Relaxed structures from a DFT study of CO2 adsorbed on Sc/Si-terminated ScSi(010) (axes c < a < b)

They can include metastable forms and reference structures, such as a clean host or a free molecule. Learned potentials proposed many of the starting structures, and made any amorphous part.

A slab (CO2Sc32Si32), relaxed in rev-vdW-DF2 with the first 32 atoms held:
67
Lattice="10.8048 0 0 -0.896 10.7675 0 0 0 22.5" pbc="T T F"
Sc 0.619 0.673 6
Sc 6.022 0.673 6
Sc 3.096 3.365 6
Sc 8.499 3.365 6
Sc 0.171 6.057 6
Sc 5.574 6.057 6
Sc 2.648 8.749 6
Sc 8.051 8.749 6
Si 3.321 0.673 6.562
Si 8.723 0.673 6.562
Si 0.395 3.365 6.562
Si 5.798 3.365 6.562
Si 2.873 6.057 6.562
Si 8.275 6.057 6.562
Si -0.053 8.749 6.562
Si 5.35 8.749 6.562
Si 4.559 2.019 8.182
Si 9.961 2.019 8.182
Si 1.634 4.711 8.182
Si 7.036 4.711 8.182
Si 4.111 7.403 8.182
Si 9.514 7.403 8.182
Si 1.186 10.095 8.182
Si 6.588 10.095 8.182
Sc 1.858 2.019 8.744
Sc 7.26 2.019 8.744
Sc 4.335 4.711 8.744
Sc 9.738 4.711 8.744
Sc 1.41 7.403 8.744
Sc 6.812 7.403 8.744
Sc 3.887 10.095 8.744
Sc 9.289 10.095 8.744
Sc 4.563 2.039 10.94
Sc 9.956 1.998 10.939
Sc 1.654 4.717 10.94
Sc 7.07 4.715 10.936
Sc 4.111 7.436 10.936
Sc 9.512 7.369 10.936
Sc 1.165 10.088 10.939
Sc 6.554 10.091 10.936
Si 1.857 2.018 11.493
Si 7.259 2.019 11.508
Si 4.362 4.74 11.453
Si 9.765 4.685 11.531
Si 1.409 7.402 11.508
Si 6.812 7.403 11.486
Si 3.858 10.12 11.531
Si 9.261 10.065 11.453
Si 0.551 0.599 13.078
Si 3.163 3.437 13.079
Si 5.58 6.065 13.143
Si 8.043 8.741 13.143
Si 5.996 0.683 13.172
Si 8.522 3.355 13.172
Si 0.182 6.033 13.173
Si 2.636 8.771 13.172
Sc 8.705 0.653 13.576
Sc 5.813 3.385 13.576
Sc 2.891 6.074 13.577
Sc 8.267 6.064 13.583
Sc -0.072 8.73 13.577
Sc 5.356 8.742 13.583
Sc 3.212 0.771 13.746
Sc 0.501 3.266 13.746
C 1.856 2.018 15.173
O 2.697 1.245 15.74
O 1.015 2.791 15.74

A slab (CO2Sc32Si32), relaxed in rev-vdW-DF2 with the first 32 atoms held:
67
Lattice="10.8048 0 0 -0.896 10.7675 0 0 0 22.5" pbc="T T F"
Sc 0.619 0.673 6
Sc 6.022 0.673 6
Sc 3.096 3.365 6
Sc 8.499 3.365 6
Sc 0.171 6.057 6
Sc 5.574 6.057 6
Sc 2.648 8.749 6
Sc 8.051 8.749 6
Si 3.321 0.673 6.562
Si 8.723 0.673 6.562
Si 0.395 3.365 6.562
Si 5.798 3.365 6.562
Si 2.873 6.057 6.562
Si 8.275 6.057 6.562
Si -0.053 8.749 6.562
Si 5.35 8.749 6.562
Si 4.559 2.019 8.182
Si 9.961 2.019 8.182
Si 1.634 4.711 8.182
Si 7.036 4.711 8.182
Si 4.111 7.403 8.182
Si 9.514 7.403 8.182
Si 1.186 10.095 8.182
Si 6.588 10.095 8.182
Sc 1.858 2.019 8.744
Sc 7.26 2.019 8.744
Sc 4.335 4.711 8.744
Sc 9.738 4.711 8.744
Sc 1.41 7.403 8.744
Sc 6.812 7.403 8.744
Sc 3.887 10.095 8.744
Sc 9.289 10.095 8.744
Sc 4.559 2.019 10.945
Sc 9.961 2.019 10.935
Sc 1.623 4.721 10.924
Sc 4.111 7.403 10.935
Sc 9.514 7.403 10.938
Sc 6.599 10.084 10.924
Sc 7.028 4.702 10.953
Sc 1.194 10.104 10.953
Si 1.853 2.021 11.496
Si 7.266 2.017 11.496
Si 4.333 4.716 11.496
Si 9.72 4.708 11.504
Si 1.411 7.42 11.504
Si 6.811 7.386 11.504
Si 3.889 10.089 11.496
Si 9.306 10.097 11.504
Si 6.075 0.624 13.07
Si 3.043 3.414 13.07
Si 0.651 0.681 13.162
Si 8.467 3.357 13.162
Si 5.569 6.025 13.162
Si 0.16 6.067 13.159
Si 8.062 8.738 13.159
Si 2.654 8.78 13.162
Sc 8.744 0.661 13.579
Sc 0.374 3.377 13.58
Sc 8.268 6.05 13.6
Sc 2.858 6.077 13.579
Sc 5.364 8.728 13.579
Sc -0.046 8.756 13.6
Sc 3.458 0.822 13.832
Sc 5.66 3.215 13.833
C 4.559 2.018 15.367
O 3.779 1.169 15.914
O 5.341 2.866 15.914

A slab (CO2Sc32Si32), relaxed in rev-vdW-DF2 with the first 32 atoms held:
67
Lattice="10.8048 0 0 -0.896 10.7675 0 0 0 22.5" pbc="T T F"
Sc 0.619 0.673 6
Sc 6.022 0.673 6
Sc 3.096 3.365 6
Sc 8.499 3.365 6
Sc 0.171 6.057 6
Sc 5.574 6.057 6
Sc 2.648 8.749 6
Sc 8.051 8.749 6
Si 3.321 0.673 6.562
Si 8.723 0.673 6.562
Si 0.395 3.365 6.562
Si 5.798 3.365 6.562
Si 2.873 6.057 6.562
Si 8.275 6.057 6.562
Si -0.053 8.749 6.562
Si 5.35 8.749 6.562
Si 4.559 2.019 8.182
Si 9.961 2.019 8.182
Si 1.634 4.711 8.182
Si 7.036 4.711 8.182
Si 4.111 7.403 8.182
Si 9.514 7.403 8.182
Si 1.186 10.095 8.182
Si 6.588 10.095 8.182
Sc 1.858 2.019 8.744
Sc 7.26 2.019 8.744
Sc 4.335 4.711 8.744
Sc 9.738 4.711 8.744
Sc 1.41 7.403 8.744
Sc 6.812 7.403 8.744
Sc 3.887 10.095 8.744
Sc 9.289 10.095 8.744
Sc 1.66 4.687 10.916
Sc 9.487 7.427 10.916
Sc 4.55 2.027 10.953
Sc 9.96 1.981 10.954
Sc 6.997 4.707 10.954
Sc 4.149 7.407 10.954
Sc 1.187 10.134 10.954
Sc 6.597 10.087 10.953
Si 9.656 4.623 11.379
Si 1.491 7.492 11.379
Si 1.841 2.019 11.544
Si 7.257 2.016 11.511
Si 4.334 4.728 11.544
Si 6.813 7.387 11.544
Si 3.89 10.098 11.51
Si 9.305 10.095 11.544
Si 0.171 6.057 12.601
Si 3.123 3.34 13.137
Si 8.023 8.774 13.138
Si 0.619 0.673 13.232
Si 6.021 0.673 13.182
Si 8.509 3.376 13.183
Si 5.573 6.057 13.232
Si 2.638 8.738 13.184
Sc 3.331 0.656 13.617
Sc 8.711 0.691 13.617
Sc 5.816 3.356 13.617
Sc 5.331 8.758 13.617
Sc 0.435 3.593 13.718
Sc 2.649 5.999 13.718
Sc 8.498 6.115 13.718
Sc -0.092 8.521 13.718
C 0.172 6.058 14.45
O 1.059 5.241 15.096
O 10.089 6.874 15.096
